Relaxed structures: In0.0625Ga0.9375As/Al0.0625Ga0.9375As on In0.0625Ga0.9375As(001)

Each layer is strained to the substrate's lattice, and an alloy is one quasirandom cell.

A superlattice of the two layers (Al2As48Ga44In2), relaxed in r2SCAN:
96
Lattice="8.0299 0 0 0 8.0299 0 0 0 33.9148" pbc="T T T"
In 0 0 0.728
Ga 4.015 0 0.742
Ga 0 4.015 0.727
Ga 4.015 4.015 0.742
As 2.095 0 2.233
As 5.935 0 2.233
As 2.005 4.015 2.153
As 6.025 4.015 2.153
Ga 2.021 2.023 3.594
Ga 6.009 2.023 3.594
Ga 2.021 6.007 3.594
Ga 6.009 6.007 3.594
As 0 2.008 4.989
As 4.015 2.02 5.011
As 0 6.022 4.989
As 4.015 6.01 5.011
Ga 0 0 6.405
Ga 4.015 0 6.407
Ga 0 4.015 6.402
Ga 4.015 4.015 6.405
As 2.008 0 7.82
As 6.022 0 7.82
As 2.02 4.015 7.798
As 6.01 4.015 7.798
Ga 2.023 2.021 9.214
Ga 6.007 2.022 9.214
Ga 2.023 6.008 9.214
Ga 6.007 6.008 9.214
As 0 2.094 10.574
As 0 5.935 10.574
As 4.015 2.005 10.653
As 4.015 6.025 10.653
In 0 0 12.081
Ga 4.015 0 12.078
Ga 0 4.015 12.065
Ga 4.015 4.015 12.066
As 2.01 4.015 13.482
As 6.02 4.015 13.482
As 2.102 0 13.579
As 5.928 0 13.579
Ga 2.027 2.031 14.931
Ga 6.003 2.031 14.931
Ga 2.027 5.999 14.931
Ga 6.003 5.999 14.931
As 0 2.009 16.317
As 0 6.021 16.317
As 4.015 2.033 16.359
As 4.015 5.997 16.359
Al 0 0 17.724
Ga 4.015 0 17.735
Ga 0 4.015 17.727
Ga 4.015 4.015 17.779
As 2.003 0 19.136
As 6.027 0 19.136
As 1.996 4.015 19.154
As 6.034 4.015 19.154
Ga 2.005 2.004 20.551
Ga 6.024 2.004 20.551
Ga 2.006 6.026 20.551
Ga 6.024 6.026 20.551
As 0 2.005 21.958
As 4.015 2.008 21.954
As 0 6.025 21.958
As 4.015 6.022 21.954
Ga 0 0 23.361
Ga 4.015 0 23.361
Ga 0 4.015 23.361
Ga 4.015 4.015 23.361
As 2.005 0 24.763
As 6.025 0 24.763
As 2.008 4.015 24.767
As 6.022 4.015 24.767
Ga 2.005 2.006 26.169
Ga 6.025 2.006 26.169
Ga 2.005 6.024 26.169
Ga 6.025 6.024 26.169
As 0 2.002 27.583
As 4.015 1.997 27.566
As 0 6.027 27.583
As 4.015 6.033 27.566
Ga 4.015 4.015 28.945
Al 0 0 28.997
Ga 4.015 0 28.991
Ga 0 4.015 28.982
As 2.01 0 30.404
As 6.02 0 30.404
As 2.031 4.015 30.363
As 5.999 4.015 30.363
Ga 2.031 2.026 31.791
Ga 5.999 2.026 31.791
Ga 2.031 6.003 31.791
Ga 5.999 6.003 31.791
As 0 2.1 33.143
As 0 5.93 33.143
As 4.015 2.01 33.239
As 4.015 6.02 33.239
